Relaxed structures: I4/mmm ZrAl3(101) on F-43m BeS(110)

3 cells of ZrAl3(101) on 6 of BeS(110), with [1-3-1] along [1-1-4]; the film is strained by −0.5% and −4.5% in the plane and +1.6% along its normal. The learned potential PET-MAD placed the film on the substrate, for up to three pairs of terminations. DFT then relaxed up to 6 Å on each side of the interface, with the rest of the substrate held and the rest of the film rigid, and the same atoms of each slab alone.

The interface (54 Al, 66 Be, 66 S and 18 Zr atoms), relaxed in r2SCAN+rVV10:
204
Lattice="3.4399 9.7294 0 -10.3196 0 0 0 0 43.2" pbc="T T F"
S -8.602 3.59 6.571
S -5.162 3.59 6.571
S -1.723 3.59 6.571
S -5.162 8.455 6.571
S -1.722 8.455 6.571
S 1.717 8.455 6.571
Be -6.882 4.526 7.062
Be -3.442 4.526 7.062
Be -0.002 4.526 7.062
Be -6.882 9.39 7.062
Be -3.442 9.39 7.062
Be -0.002 9.39 7.062
Be -8.597 2.434 8.321
Be -5.158 2.434 8.321
Be -1.718 2.434 8.321
Be -5.158 7.299 8.321
Be -1.718 7.299 8.321
Be 1.722 7.299 8.321
S -6.878 1.22 8.379
S -3.438 1.22 8.379
S 0.002 1.22 8.379
S -6.878 6.085 8.379
S -3.438 6.085 8.379
S 0.002 6.085 8.379
S -8.599 3.641 10.077
S -5.159 3.641 10.077
S -1.72 3.641 10.077
Be -6.879 4.861 10.107
Be -3.439 4.861 10.107
Be 0.001 4.861 10.107
S -5.159 8.506 10.077
S -1.72 8.506 10.077
S 1.72 8.506 10.077
Be -6.879 9.726 10.107
Be -3.439 9.726 10.107
Be 0.001 9.726 10.107
S -6.88 1.216 11.8
S -3.44 1.216 11.8
S 0 1.216 11.8
Be -8.6 2.432 11.8
Be -5.16 2.432 11.8
Be -1.72 2.432 11.8
S -6.88 6.081 11.8
S -3.44 6.081 11.8
S 0 6.081 11.8
Be -5.16 7.297 11.8
Be -1.72 7.297 11.8
Be 1.72 7.297 11.8
Be -6.88 0 13.52
Be -3.44 0 13.52
Be 0 0 13.52
S -8.6 3.649 13.52
S -5.16 3.649 13.52
S -1.72 3.649 13.52
Be -6.88 4.865 13.52
Be -3.44 4.865 13.52
Be 0 4.865 13.52
S -5.16 8.513 13.52
S -1.72 8.513 13.52
S 1.72 8.513 13.52
S -6.88 1.216 15.24
S -3.44 1.216 15.24
S 0 1.216 15.24
Be -8.6 2.432 15.24
Be -5.16 2.432 15.24
Be -1.72 2.432 15.24
S -6.88 6.081 15.24
S -3.44 6.081 15.24
S 0 6.081 15.24
Be -5.16 7.297 15.24
Be -1.72 7.297 15.24
Be 1.72 7.297 15.24
Be -6.88 0 16.96
Be -3.44 0 16.96
Be 0 0 16.96
S -8.6 3.649 16.96
S -5.16 3.649 16.96
S -1.72 3.649 16.96
Be -6.88 4.865 16.96
Be -3.44 4.865 16.96
Be 0 4.865 16.96
S -5.16 8.513 16.96
S -1.72 8.513 16.96
S 1.72 8.513 16.96
S -6.88 1.216 18.68
S -3.44 1.216 18.68
S 0 1.216 18.68
Be -8.6 2.432 18.68
Be -5.16 2.432 18.68
Be -1.72 2.432 18.68
S -6.88 6.081 18.68
S -3.44 6.081 18.68
S 0 6.081 18.68
Be -5.16 7.297 18.68
Be -1.72 7.297 18.68
Be 1.72 7.297 18.68
Be -6.872 0.011 20.414
S -5.155 3.649 20.392
S -8.596 3.664 20.418
S -1.729 3.655 20.367
Be -6.877 4.871 20.411
Be -3.443 4.87 20.372
Be 0 4.876 20.429
S -5.15 8.513 20.389
S -1.716 8.51 20.423
S 1.716 8.498 20.393
Be -6.874 9.707 20.366
Be -0.007 9.717 20.411
S 0.022 1.251 22.025
Be -1.74 2.345 21.979
S -6.875 1.269 22.143
Be -5.129 2.428 22.098
S -6.877 6.078 22.145
S -3.419 6.11 22.061
Be 1.711 7.244 22.094
Be -5.168 7.277 22.083
S -3.462 1.169 22.172
Be -8.579 2.498 22.176
S -0.01 6.038 22.205
Be -1.706 7.29 22.157
Be -3.367 4.797 23.627
Be -0.165 0.104 23.682
S -1.701 3.453 23.719
S -5.206 8.598 23.744
Be -6.865 0.051 23.803
S -5.107 3.727 23.753
S 1.702 8.488 23.755
Be -6.861 4.864 23.881
S -1.813 8.536 23.905
S -8.538 3.62 23.972
Be 0.025 4.781 23.973
Be -0.078 9.648 23.957
Al -1.896 5.061 25.528
Al 0.468 1.324 25.691
Al -4.109 7.726 25.669
Zr -2.281 1.878 25.86
Zr -6.976 8.235 25.884
Zr -4.71 5.007 25.975
Al -5.071 2.263 26.189
Al -7.379 5.556 26.364
Al 0.717 8.858 26.413
Zr -1.931 9.296 26.585
Zr -7.776 2.835 26.712
Zr 0.251 6.128 26.865
Al -4.847 9.714 27.326
Al -0.3 3.281 27.403
Al -2.594 6.555 27.526
Al -3.047 3.746 27.8
Al -0.807 0.461 27.862
Al -5.439 6.949 27.89
Al -3.596 0.962 28.28
Al -5.894 4.128 28.288
Al 2.176 7.436 28.332
Al -6.356 1.365 28.73
Al -8.666 4.617 28.779
Al -0.638 7.926 28.807
Al -9.107 1.873 29.271
Al -1.087 5.133 29.321
Al -3.394 8.391 29.327
Zr -3.986 5.512 29.842
Zr -1.687 2.29 29.851
Zr -6.263 8.771 29.876
Al -4.371 2.807 30.303
Al -6.658 6.051 30.331
Al 1.362 9.309 30.312
Zr -4.755 0.114 30.748
Zr -7.045 3.334 30.729
Zr 0.98 6.597 30.732
Al -7.614 0.514 31.293
Al 0.412 3.757 31.293
Al -1.881 7 31.293
Al -0.043 1.012 31.767
Al -2.336 4.255 31.767
Al -4.629 7.498 31.767
Al -2.863 1.449 32.293
Al -5.156 4.692 32.293
Al -7.449 7.936 32.293
Al -5.658 1.901 32.802
Al -7.951 5.144 32.802
Al 0.075 8.387 32.802
Al -8.398 2.395 33.258
Al -0.371 5.638 33.258
Al -2.665 8.881 33.258
Zr -0.942 2.807 33.73
Zr -3.235 6.05 33.73
Zr -5.528 9.293 33.73
Al -1.312 0.112 34.283
Al -3.605 3.356 34.283
Al -5.898 6.599 34.283
Zr -4.026 0.623 34.763
Zr -6.319 3.866 34.763
Zr 1.707 7.109 34.763
Al -6.914 1.011 35.189
Al 1.112 4.254 35.189
Al -1.181 7.497 35.189
Al -9.613 1.54 35.753
Al -1.586 4.783 35.753
Al -3.88 8.026 35.753
Al -1.999 2.055 36.344
Al -4.292 5.298 36.344
Al -6.585 8.541 36.344
Al -4.615 2.64 36.717
Al -6.908 5.883 36.717
Al 1.118 9.127 36.717

The strained slab of I4/mmm ZrAl3(101) alone (54 Al and 18 Zr atoms), relaxed in r2SCAN+rVV10:
72
Lattice="3.4399 9.7294 0 -10.3196 0 0 0 0 25.6" pbc="T T F"
Al 0.468 1.382 7.221
Al -1.825 4.625 7.221
Al -4.118 7.868 7.221
Zr -2.333 1.834 7.526
Zr -4.626 5.077 7.526
Zr -6.919 8.32 7.526
Al -5.043 2.349 7.918
Al -7.337 5.592 7.918
Al 0.69 8.835 7.918
Zr -7.74 2.874 8.427
Zr 0.286 6.118 8.427
Zr -2.007 9.361 8.427
Al -8.328 0.027 9.026
Al -0.301 3.27 9.026
Al -2.595 6.513 9.026
Al -0.774 0.503 9.476
Al -3.067 3.747 9.476
Al -5.361 6.99 9.476
Al -3.565 0.962 9.921
Al -5.858 4.205 9.921
Al 2.168 7.449 9.921
Al -6.369 1.411 10.423
Al -8.662 4.654 10.423
Al -0.636 7.897 10.423
Al -9.111 1.904 10.935
Al -1.085 5.147 10.935
Al -3.378 8.39 10.935
Zr -1.678 2.297 11.518
Zr -3.971 5.54 11.518
Zr -6.264 8.783 11.518
Al -4.359 2.833 11.963
Al -6.652 6.076 11.963
Al 1.374 9.32 11.963
Zr -4.748 0.125 12.373
Zr -7.041 3.368 12.373
Zr 0.985 6.611 12.373
Al -7.607 0.53 12.942
Al 0.419 3.774 12.942
Al -1.874 7.017 12.942
Al -0.035 1.029 13.416
Al -2.329 4.272 13.416
Al -4.622 7.515 13.416
Al -2.856 1.466 13.942
Al -5.149 4.709 13.942
Al -7.442 7.952 13.942
Al -5.651 1.918 14.452
Al -7.944 5.161 14.452
Al 0.082 8.404 14.452
Al -8.391 2.412 14.908
Al -0.364 5.655 14.908
Al -2.658 8.898 14.908
Zr -0.935 2.824 15.379
Zr -3.228 6.067 15.379
Zr -5.521 9.31 15.379
Al -1.305 0.129 15.932
Al -3.598 3.372 15.932
Al -5.891 6.616 15.932
Zr -4.019 0.64 16.413
Zr -6.312 3.883 16.413
Zr 1.714 7.126 16.413
Al -6.907 1.028 16.838
Al 1.119 4.271 16.838
Al -1.174 7.514 16.838
Al -9.606 1.557 17.402
Al -1.579 4.8 17.402
Al -3.873 8.043 17.402
Al -1.992 2.072 17.993
Al -4.285 5.315 17.993
Al -6.578 8.558 17.993
Al -4.608 2.657 18.366
Al -6.901 5.9 18.366
Al 1.125 9.143 18.366

The interface (54 Al, 66 Be, 66 S and 18 Zr atoms), relaxed in r2SCAN+rVV10:
204
Lattice="3.4399 9.7294 0 -10.3196 0 0 0 0 43.2" pbc="T T F"
S -8.602 3.59 6.631
S -5.162 3.59 6.631
S -1.723 3.59 6.631
S -5.162 8.455 6.631
S -1.722 8.455 6.631
S 1.717 8.455 6.631
Be -6.882 4.526 7.122
Be -3.442 4.526 7.122
Be -0.002 4.526 7.122
Be -6.882 9.39 7.122
Be -3.442 9.39 7.122
Be -0.002 9.39 7.122
S -6.878 1.22 8.439
S -3.438 1.22 8.439
S 0.002 1.22 8.439
Be -8.597 2.434 8.381
Be -5.158 2.434 8.381
Be -1.718 2.434 8.381
S -6.878 6.085 8.439
S -3.438 6.085 8.439
S 0.002 6.085 8.439
Be -5.158 7.299 8.381
Be -1.718 7.299 8.381
Be 1.722 7.299 8.381
S -8.599 3.641 10.137
S -5.159 3.641 10.137
S -1.72 3.641 10.137
S -5.159 8.506 10.137
S -1.72 8.506 10.137
S 1.72 8.506 10.137
Be -6.879 4.861 10.168
Be -3.439 4.861 10.168
Be 0.001 4.861 10.168
Be -6.879 9.726 10.168
Be -3.439 9.726 10.168
Be 0.001 9.726 10.168
S -6.88 1.216 11.861
S -3.44 1.216 11.861
S 0 1.216 11.861
Be -8.6 2.432 11.861
Be -5.16 2.432 11.861
Be -1.72 2.432 11.861
S -6.88 6.081 11.861
S -3.44 6.081 11.861
S 0 6.081 11.861
Be -5.16 7.297 11.861
Be -1.72 7.297 11.861
Be 1.72 7.297 11.861
Be -6.88 0 13.581
Be -3.44 0 13.581
Be 0 0 13.581
S -8.6 3.649 13.581
S -5.16 3.649 13.581
S -1.72 3.649 13.581
Be -6.88 4.865 13.581
Be -3.44 4.865 13.581
Be 0 4.865 13.581
S -5.16 8.513 13.581
S -1.72 8.513 13.581
S 1.72 8.513 13.581
S -6.88 1.216 15.301
S -3.44 1.216 15.301
S 0 1.216 15.301
Be -8.6 2.432 15.301
Be -5.16 2.432 15.301
Be -1.72 2.432 15.301
S -6.88 6.081 15.301
S -3.44 6.081 15.301
S 0 6.081 15.301
Be -5.16 7.297 15.301
Be -1.72 7.297 15.301
Be 1.72 7.297 15.301
Be -6.88 0 17.021
Be -3.44 0 17.021
Be 0 0 17.021
S -8.6 3.649 17.021
S -5.16 3.649 17.021
S -1.72 3.649 17.021
Be -6.88 4.865 17.021
Be -3.44 4.865 17.021
Be 0 4.865 17.021
S -5.16 8.513 17.021
S -1.72 8.513 17.021
S 1.72 8.513 17.021
S -6.88 1.216 18.741
S -3.44 1.216 18.741
S 0 1.216 18.741
Be -8.6 2.432 18.741
Be -5.16 2.432 18.741
Be -1.72 2.432 18.741
S -6.88 6.081 18.741
S -3.44 6.081 18.741
S 0 6.081 18.741
Be -5.16 7.297 18.741
Be -1.72 7.297 18.741
Be 1.72 7.297 18.741
S -5.16 3.635 20.407
Be -6.89 4.833 20.4
Be -3.434 4.862 20.444
S -1.705 8.533 20.44
S 1.731 8.529 20.433
Be 0.02 9.723 20.419
Be -6.879 0.017 20.496
Be 0.003 0.042 20.501
S -8.602 3.616 20.486
S -1.713 3.644 20.492
Be 0.008 4.853 20.484
S -5.162 8.556 20.459
Be -5.149 2.326 22.044
S -6.862 6.118 22.021
S -3.399 1.208 22.118
S -3.431 6.193 22.101
Be -1.668 7.32 22.141
Be 1.709 7.252 22.074
Be -1.7 2.449 22.245
S 0.009 6.061 22.225
Be -5.173 7.347 22.162
S -6.884 1.163 22.293
S 0.003 1.211 22.299
Be -8.571 2.41 22.252
S -5.086 3.703 23.561
Be -3.413 4.898 23.629
Be -6.809 4.914 23.655
Be -0.068 9.696 23.75
S -8.501 3.722 23.924
S 1.683 8.361 23.853
S -1.715 8.465 23.881
S -1.762 3.81 23.976
S -5.206 8.398 24.008
Be 0.039 4.923 24.061
Be -3.458 9.605 24.087
Be -6.877 9.7 24.072
Al -6.39 6.378 25.406
Al -1.898 0.404 25.537
Al -4.15 2.975 25.491
Al 1.098 7.017 25.918
Al -4.518 0.452 26.035
Al -7.037 3.72 26.016
Al -1.489 7.475 26.39
Al -7.187 1.059 26.452
Al 0.779 4.409 26.637
Zr -2.019 4.615 26.69
Zr -4.402 7.98 26.749
Zr 0.213 1.502 26.904
Al -4.745 5.223 27.243
Al -7.109 8.513 27.285
Al -2.471 1.986 27.552
Zr -5.172 2.519 27.936
Zr -7.489 5.829 27.92
Zr 0.543 8.973 27.967
Al -2.323 9.387 28.393
Al -8.052 2.931 28.456
Al -0.058 6.174 28.468
Al -8.495 0.161 28.813
Al -2.782 6.63 28.772
Al -0.511 3.408 28.89
Al -3.26 3.915 29.325
Al -5.524 7.139 29.299
Al -0.942 0.62 29.363
Al -3.776 1.074 29.904
Al -6.047 4.352 29.858
Al 1.972 7.58 29.892
Al -6.547 1.544 30.386
Al 1.464 4.809 30.38
Al -0.831 8.027 30.384
Zr -9.399 1.962 30.896
Zr -1.39 5.214 30.913
Zr -3.673 8.447 30.886
Al -1.764 2.502 31.354
Al -4.057 5.745 31.354
Al -6.351 8.989 31.354
Zr -4.446 3.039 31.79
Zr -6.739 6.282 31.79
Zr 1.287 9.525 31.79
Al -5.038 0.189 32.323
Al -7.332 3.432 32.323
Al 0.695 6.676 32.323
Al -7.816 0.662 32.87
Al 0.211 3.905 32.87
Al -2.082 7.148 32.87
Al -0.249 1.147 33.355
Al -2.542 4.391 33.355
Al -4.835 7.634 33.355
Al -3.005 1.63 33.768
Al -5.298 4.873 33.768
Al 2.728 8.116 33.768
Al -5.809 2.078 34.171
Al -8.102 5.322 34.171
Al -0.076 8.565 34.171
Zr -8.668 2.49 34.853
Zr -0.642 5.733 34.853
Zr -2.935 8.976 34.853
Al -1.038 3.022 35.461
Al -3.331 6.265 35.461
Al -5.624 9.508 35.461
Zr -1.466 0.285 35.707
Zr -3.759 3.528 35.707
Zr -6.052 6.771 35.707
Al -4.19 0.79 36.109
Al -6.483 4.033 36.109
Al 1.543 7.276 36.109
Al -6.583 1.531 36.658
Al 1.443 4.774 36.658
Al -0.85 8.017 36.658

The strained slab of I4/mmm ZrAl3(101) alone (54 Al and 18 Zr atoms), relaxed in r2SCAN+rVV10:
72
Lattice="3.4399 9.7294 0 -10.3196 0 0 0 0 25.6" pbc="T T F"
Al -4.2 3.213 7.138
Al -6.494 6.456 7.138
Al 1.532 9.702 7.138
Al -4.607 0.493 7.74
Al -6.901 3.736 7.739
Al 1.126 6.98 7.739
Al -7.216 1.081 8.251
Al 0.811 4.324 8.251
Al -1.482 7.567 8.251
Zr 0.222 1.476 8.585
Zr -2.072 4.718 8.585
Zr -4.365 7.962 8.585
Al -2.506 1.979 9.047
Al -4.8 5.222 9.045
Al -7.093 8.465 9.045
Zr -5.181 2.52 9.775
Zr -7.474 5.763 9.775
Zr 0.552 9.006 9.775
Al -8.033 2.935 10.207
Al -0.007 6.178 10.207
Al -2.3 9.422 10.207
Al -8.485 0.183 10.607
Al -0.458 3.427 10.607
Al -2.752 6.67 10.607
Al -0.94 0.654 11.108
Al -3.233 3.897 11.108
Al -5.526 7.14 11.107
Al -3.743 1.103 11.688
Al -6.037 4.346 11.688
Al 1.99 7.59 11.688
Al -6.536 1.562 12.185
Al 1.49 4.805 12.185
Al -0.803 8.048 12.185
Zr -9.392 1.976 12.7
Zr -1.365 5.219 12.7
Zr -3.659 8.462 12.7
Al -1.743 2.517 13.16
Al -4.036 5.76 13.16
Al -6.33 9.003 13.16
Zr -4.425 3.053 13.596
Zr -6.718 6.296 13.596
Zr 1.308 9.539 13.596
Al -5.018 0.204 14.129
Al -7.311 3.447 14.129
Al 0.716 6.69 14.129
Al -7.795 0.676 14.676
Al 0.232 3.919 14.676
Al -2.062 7.162 14.676
Al -0.228 1.162 15.161
Al -2.521 4.405 15.161
Al -4.815 7.648 15.161
Al -2.984 1.644 15.573
Al -5.277 4.887 15.573
Al 2.749 8.13 15.573
Al -5.788 2.093 15.977
Al -8.081 5.336 15.977
Al -0.055 8.579 15.977
Zr -8.647 2.504 16.659
Zr -0.621 5.747 16.659
Zr -2.914 8.99 16.659
Al -1.017 3.036 17.267
Al -3.31 6.28 17.267
Al -5.604 9.523 17.267
Zr -1.445 0.299 17.513
Zr -3.738 3.542 17.513
Zr -6.031 6.785 17.513
Al -4.169 0.804 17.915
Al -6.462 4.047 17.915
Al 1.564 7.29 17.915
Al -6.562 1.545 18.464
Al 1.464 4.788 18.464
Al -0.829 8.032 18.464

The interface (54 Al, 66 Be, 66 S and 18 Zr atoms), relaxed in r2SCAN+rVV10:
204
Lattice="3.4399 9.7294 0 -10.3196 0 0 0 0 44.8" pbc="T T F"
S -8.602 3.59 7.278
S -5.162 3.59 7.278
S -1.723 3.59 7.278
S -5.162 8.455 7.278
S -1.722 8.455 7.278
S 1.717 8.455 7.278
Be -6.882 4.526 7.77
Be -3.442 4.526 7.77
Be -0.002 4.526 7.77
Be -6.882 9.39 7.77
Be -3.442 9.39 7.77
Be -0.002 9.39 7.77
Be -8.597 2.434 9.028
Be -5.158 2.434 9.028
Be -1.718 2.434 9.028
Be -5.158 7.299 9.028
Be -1.718 7.299 9.028
Be 1.722 7.299 9.028
S -6.878 1.22 9.086
S -3.438 1.22 9.086
S 0.002 1.22 9.086
S -6.878 6.085 9.086
S -3.438 6.085 9.086
S 0.002 6.085 9.086
S -8.599 3.641 10.784
S -5.159 3.641 10.784
S -1.72 3.641 10.784
Be -6.879 4.861 10.815
Be -3.439 4.861 10.815
Be 0.001 4.861 10.815
S -5.159 8.506 10.784
S -1.72 8.506 10.784
S 1.72 8.506 10.784
Be -6.879 9.726 10.815
Be -3.439 9.726 10.815
Be 0.001 9.726 10.815
S -6.88 1.216 12.508
S -3.44 1.216 12.508
S 0 1.216 12.508
Be -8.6 2.432 12.508
Be -5.16 2.432 12.508
Be -1.72 2.432 12.508
S -6.88 6.081 12.508
S -3.44 6.081 12.508
S 0 6.081 12.508
Be -5.16 7.297 12.508
Be -1.72 7.297 12.508
Be 1.72 7.297 12.508
Be -6.88 0 14.228
Be -3.44 0 14.228
Be 0 0 14.228
S -8.6 3.649 14.228
S -5.16 3.649 14.228
S -1.72 3.649 14.228
Be -6.88 4.865 14.228
Be -3.44 4.865 14.228
Be 0 4.865 14.228
S -5.16 8.513 14.228
S -1.72 8.513 14.228
S 1.72 8.513 14.228
S -6.88 1.216 15.948
S -3.44 1.216 15.948
S 0 1.216 15.948
Be -8.6 2.432 15.948
Be -5.16 2.432 15.948
Be -1.72 2.432 15.948
S -6.88 6.081 15.948
S -3.44 6.081 15.948
S 0 6.081 15.948
Be -5.16 7.297 15.948
Be -1.72 7.297 15.948
Be 1.72 7.297 15.948
Be -6.88 0 17.668
Be -3.44 0 17.668
Be 0 0 17.668
S -8.6 3.649 17.668
S -5.16 3.649 17.668
S -1.72 3.649 17.668
Be -6.88 4.865 17.668
Be -3.44 4.865 17.668
Be 0 4.865 17.668
S -5.16 8.513 17.668
S -1.72 8.513 17.668
S 1.72 8.513 17.668
S -6.88 1.216 19.388
S -3.44 1.216 19.388
S 0 1.216 19.388
Be -8.6 2.432 19.388
Be -5.16 2.432 19.388
Be -1.72 2.432 19.388
S -6.88 6.081 19.388
S -3.44 6.081 19.388
S 0 6.081 19.388
Be -5.16 7.297 19.388
Be -1.72 7.297 19.388
Be 1.72 7.297 19.388
S -8.6 3.68 21.047
S -1.709 3.647 21.11
S -5.158 3.652 21.106
Be -6.877 4.875 21.127
Be -3.431 4.853 21.104
Be 0 4.883 21.094
S -5.16 8.499 21.102
S -1.713 8.514 21.073
S 1.731 8.493 21.136
Be -6.882 9.717 21.102
Be -3.438 9.715 21.088
Be 0.016 9.716 21.11
Be -8.598 2.432 22.688
S -3.423 1.21 22.828
S 0.026 1.219 22.804
S -6.898 1.253 22.776
Be -5.117 2.42 22.812
Be -1.721 2.384 22.803
S -3.421 6.084 22.825
S 0.011 6.096 22.822
Be -5.168 7.226 22.77
Be -1.716 7.28 22.761
S -6.879 6.047 22.919
Be 1.745 7.309 22.902
S -1.734 8.671 24.328
S -8.566 3.617 24.358
Be -0.018 4.748 24.42
Be -3.549 9.712 24.373
Be -10.236 0.011 24.507
S -5.076 3.589 24.526
S -1.772 3.569 24.517
Be -3.437 4.883 24.52
S -5.189 8.389 24.505
Be -3.391 0.053 24.585
Be -6.805 4.735 24.644
S 1.756 8.629 24.625
Al -8.687 2.201 26.205
Al -0.411 5.904 26.36
Al -2.58 8.674 26.444
Al -0.835 2.909 26.772
Al -3.064 6.083 26.814
Al -5.366 9.431 26.808
Zr -3.702 3.262 26.851
Zr -1.351 0.025 27.06
Zr -5.943 6.618 27.068
Al -4.057 0.525 27.43
Al -6.389 3.864 27.428
Al 1.653 7.09 27.666
Zr -6.766 1.138 28.058
Zr 1.274 4.366 28.098
Zr -1.014 7.592 28.346
Al -1.602 4.739 28.644
Al -9.636 1.512 28.719
Al -3.901 7.98 28.698
Al -2.099 1.985 29.042
Al -4.375 5.196 29.018
Al -6.683 8.472 29.096
Al -4.842 2.454 29.482
Al -7.123 5.681 29.545
Al 0.907 8.985 29.576
Al -7.626 2.926 30.063
Al 0.418 6.135 30.135
Al -1.926 9.431 30.114
Al -8.127 0.153 30.571
Al -0.104 3.379 30.56
Al -2.407 6.597 30.616
Zr -0.681 0.542 31.127
Zr -2.982 3.774 31.102
Zr -5.264 7.018 31.099
Al -3.358 1.081 31.571
Al -5.652 4.311 31.555
Al 2.382 7.565 31.579
Zr -6.032 1.613 32.042
Zr -8.325 4.856 32.042
Zr -0.298 8.099 32.042
Al -8.895 2.025 32.548
Al -0.869 5.268 32.548
Al -3.162 8.511 32.548
Al -1.351 2.5 33.035
Al -3.644 5.744 33.035
Al -5.937 8.987 33.035
Al -4.161 2.945 33.599
Al -6.454 6.188 33.599
Al 1.572 9.431 33.599
Al -4.633 0.175 34.104
Al -6.926 3.418 34.104
Al 1.1 6.661 34.104
Al -7.388 0.659 34.503
Al 0.639 3.902 34.503
Al -1.655 7.146 34.503
Zr 0.08 1.077 34.94
Zr -2.213 4.321 34.94
Zr -4.506 7.564 34.94
Al -2.594 1.619 35.674
Al -4.888 4.862 35.674
Al -7.181 8.105 35.674
Zr -5.324 2.12 36.109
Zr -7.617 5.363 36.109
Zr 0.409 8.606 36.109
Al -8.203 2.515 36.43
Al -0.176 5.758 36.43
Al -2.469 9.001 36.43
Al -0.505 3.096 36.965
Al -2.798 6.339 36.965
Al -5.091 9.582 36.965
Al -0.944 0.355 37.601
Al -3.237 3.599 37.601
Al -5.531 6.842 37.601

The strained slab of I4/mmm ZrAl3(101) alone (54 Al and 18 Zr atoms), relaxed in r2SCAN+rVV10:
72
Lattice="3.4399 9.7294 0 -10.3196 0 0 0 0 25.6" pbc="T T F"
Al -8.711 2.121 7.149
Al -0.685 5.364 7.149
Al -2.978 8.607 7.149
Al -0.837 2.824 7.54
Al -3.13 6.067 7.54
Al -5.423 9.311 7.54
Zr -1.302 0.063 8.016
Zr -3.595 3.306 8.016
Zr -5.888 6.549 8.016
Al -4.054 0.549 8.306
Al -6.347 3.792 8.306
Al 1.679 7.036 8.306
Zr -6.736 1.085 8.96
Zr 1.29 4.328 8.96
Zr -1.003 7.571 8.96
Al -9.601 1.492 9.587
Al -1.575 4.735 9.587
Al -3.868 7.979 9.587
Al -2.055 1.964 9.965
Al -4.348 5.207 9.965
Al -6.641 8.45 9.965
Al -4.828 2.434 10.408
Al -7.122 5.677 10.408
Al 0.905 8.92 10.408
Al -7.601 2.905 10.934
Al 0.426 6.148 10.934
Al -1.868 9.391 10.934
Al -8.077 0.137 11.456
Al -0.051 3.38 11.456
Al -2.344 6.623 11.456
Zr -0.653 0.524 11.978
Zr -2.946 3.767 11.978
Zr -5.239 7.01 11.978
Al -3.328 1.063 12.433
Al -5.621 4.306 12.433
Al 2.405 7.549 12.433
Zr -5.998 1.603 12.904
Zr -8.292 4.847 12.904
Zr -0.265 8.09 12.904
Al -8.862 2.016 13.409
Al -0.836 5.259 13.409
Al -3.129 8.502 13.409
Al -1.318 2.491 13.897
Al -3.611 5.734 13.897
Al -5.904 8.977 13.897
Al -4.128 2.936 14.46
Al -6.421 6.179 14.46
Al 1.605 9.422 14.46
Al -4.6 0.166 14.966
Al -6.893 3.409 14.966
Al 1.133 6.652 14.966
Al -7.355 0.65 15.365
Al 0.672 3.893 15.365
Al -1.622 7.136 15.365
Zr 0.113 1.068 15.802
Zr -2.18 4.311 15.802
Zr -4.473 7.554 15.802
Al -2.561 1.61 16.536
Al -4.855 4.853 16.536
Al -7.148 8.096 16.536
Zr -5.291 2.11 16.97
Zr -7.584 5.354 16.97
Zr 0.442 8.597 16.97
Al -8.169 2.505 17.292
Al -0.143 5.748 17.292
Al -2.436 8.992 17.292
Al -0.472 3.087 17.826
Al -2.765 6.33 17.826
Al -5.058 9.573 17.826
Al -0.911 0.346 18.463
Al -3.204 3.589 18.463
Al -5.498 6.832 18.463
